Relaxed point defects in Cu2BeGeS4 (I-42m)

Each is one defect in a periodic cell, named by the atoms that it adds and removes. Nearby atoms may have rearranged, and its site needn't be the most stable one. Unless it was free, the lattice is the bulk crystal's, which may come from another functional.

One interstitial H atom (Be6Cu12Ge6HS24, charge +1), loosely relaxed in r2SCAN+rVV10:
49
Lattice="2.5271 -7.5814 -5.3133 2.5271 7.5814 -5.3133 7.5814 -2.5271 5.3133" pbc="T T T"
Cu 5.1 -2.518 -7.977
H 5.516 2.076 -6.93
S 6.399 -3.737 -6.599
S 3.758 -1.318 -6.633
S 8.78 -1.322 -6.636
S 6.505 1.209 -6.474
S 3.776 3.705 -6.521
Be 2.548 -2.519 -5.353
Ge 5.087 -5.078 -5.348
Be 7.618 -2.552 -5.322
Be 2.532 2.481 -5.272
Ge 5.014 -0.113 -5.222
S 6.419 -6.347 -4.052
S 3.824 -3.678 -4.088
S 8.858 -3.731 -4.061
S 11.421 -1.326 -4.101
S 3.773 6.366 -4.061
S 6.431 -1.338 -4.01
S 3.779 1.296 -4.001
S 8.853 1.293 -4.037
S 6.417 3.735 -4.011
Cu 2.135 -4.615 -3.057
Cu 5.082 -7.559 -2.722
Cu 7.629 -5.015 -2.682
Cu 10.134 -2.5 -2.662
Cu 5.104 -2.538 -2.611
Cu 2.54 -0.026 -2.646
Cu 7.628 0.015 -2.647
Cu 5.09 2.528 -2.635
S 8.922 -6.258 -1.309
S 6.308 -3.861 -1.266
S 3.887 -1.206 -1.276
S 8.932 -1.212 -1.27
S 1.228 1.201 -1.299
S 6.298 1.2 -1.279
S 8.952 3.816 -1.311
Ge 7.589 -7.591 -0.075
Ge 2.604 -2.517 0.017
Ge 7.614 -2.527 0.005
Be 0.044 -0.018 -0.038
Be 5.102 0 0.007
Ge 7.631 2.51 -0.019
Be 5.169 -5.001 0.087
S 8.938 -3.854 1.26
S 6.312 -1.205 1.277
S 8.943 1.212 1.28
Cu 7.678 -5.118 2.657
Cu 5.109 -2.51 2.665
Cu 7.616 0.016 2.654

One interstitial H atom (Be6Cu12Ge6HS24, charge -1), loosely relaxed in r2SCAN+rVV10:
49
Lattice="2.5271 -7.5814 -5.3133 2.5271 7.5814 -5.3133 7.5814 -2.5271 5.3133" pbc="T T T"
Cu 5.074 -2.552 -8.05
Cu 7.54 -0.007 -7.963
Cu 5.059 2.499 -7.986
S 6.367 -3.741 -6.617
S 3.762 -1.374 -6.623
S 6.352 1.294 -6.584
S 3.749 3.711 -6.608
S 8.721 -1.35 -6.534
Ge 4.97 -5.007 -5.367
Be 7.547 -2.558 -5.271
Be 2.531 -2.526 -5.292
Ge 5.048 -0.048 -5.328
Ge 10.107 -0.01 -5.314
S 6.248 -6.282 -4.077
S 11.453 -1.341 -4.085
S 3.747 1.287 -4.061
S 6.375 3.704 -4.062
S 3.755 6.365 -4.09
S 8.807 -3.779 -4.047
S 3.716 -3.721 -4.042
S 6.354 -1.34 -4.014
S 8.783 1.29 -4.044
H 7.561 -7.619 -2.919
Cu 7.58 -5.065 -2.666
Cu 10.166 -2.576 -2.705
Cu 2.542 -0.05 -2.689
Cu 5.054 2.495 -2.663
Cu 5.068 -2.566 -2.62
Cu 7.603 -0.043 -2.642
Cu 7.502 4.954 -2.6
S 6.27 -3.915 -1.288
S 8.98 -1.258 -1.34
S 3.862 -1.214 -1.276
S 1.204 1.18 -1.343
S 6.246 1.162 -1.289
S 8.913 3.803 -1.318
S 8.91 -6.239 -1.243
Be 10.115 -0.067 -0.078
Be 5.086 -5.067 -0.045
Ge 2.546 -2.553 -0.034
Be 4.936 0.083 0.009
Ge 7.577 2.49 -0.037
Ge 7.513 -2.445 0.135
S 8.915 1.171 1.215
S 8.964 -3.915 1.251
S 5.857 -0.837 1.625
Cu 7.611 -5.09 2.612
Cu 7.656 0.057 2.67
Be 7.586 -2.541 5.258

One interstitial H atom (Be6Cu12Ge6HS24, atomic moments summing to 0.7 μB), loosely relaxed in r2SCAN+rVV10:
49
Lattice="2.5271 -7.5814 -5.3133 2.5271 7.5814 -5.3133 7.5814 -2.5271 5.3133" pbc="T T T"
Cu 5.078 -2.543 -7.977
H 5.633 2.127 -6.937
S 3.67 -1.41 -6.666
S 6.402 -3.729 -6.596
S 8.765 -1.335 -6.641
S 6.624 1.311 -6.532
S 3.787 3.702 -6.519
Ge 5.089 -5.068 -5.352
Be 7.603 -2.554 -5.304
Ge 4.998 -0.096 -5.228
Be 2.531 2.498 -5.246
S 6.435 -6.346 -4.074
S 3.818 -3.683 -4.081
S 8.83 -3.726 -4.078
S 11.4 -1.348 -4.077
S 6.491 -1.403 -3.983
S 8.855 1.3 -4.028
S 6.431 3.745 -4.016
S 3.756 6.353 -4.049
S 3.685 1.387 -3.946
Cu 2.138 -4.64 -3.057
Cu 5.093 -7.57 -2.755
Cu 7.631 -5.021 -2.682
Cu 5.107 -2.538 -2.609
Cu 10.102 -2.535 -2.65
Cu 2.531 -0.022 -2.636
Cu 7.624 0.004 -2.648
Cu 5.093 2.542 -2.641
S 8.894 -6.284 -1.3
S 6.336 -3.84 -1.257
S 3.886 -1.206 -1.282
S 8.955 -1.187 -1.265
S 1.212 1.196 -1.274
S 6.296 1.204 -1.3
S 8.957 3.822 -1.31
Ge 7.564 -7.613 -0.064
Be 10.111 -5.072 -0.053
Ge 2.603 -2.515 0.018
Ge 7.648 -2.51 -0.004
Be 0.028 -0.021 -0.022
Be 5.111 0.009 -0.02
Ge 7.623 2.511 -0.011
Be 5.194 -4.987 0.068
S 8.941 -3.859 1.262
S 6.314 -1.201 1.259
S 8.931 1.192 1.276
Cu 7.684 -5.119 2.666
Cu 5.117 -2.501 2.663
Cu 7.602 0.002 2.663
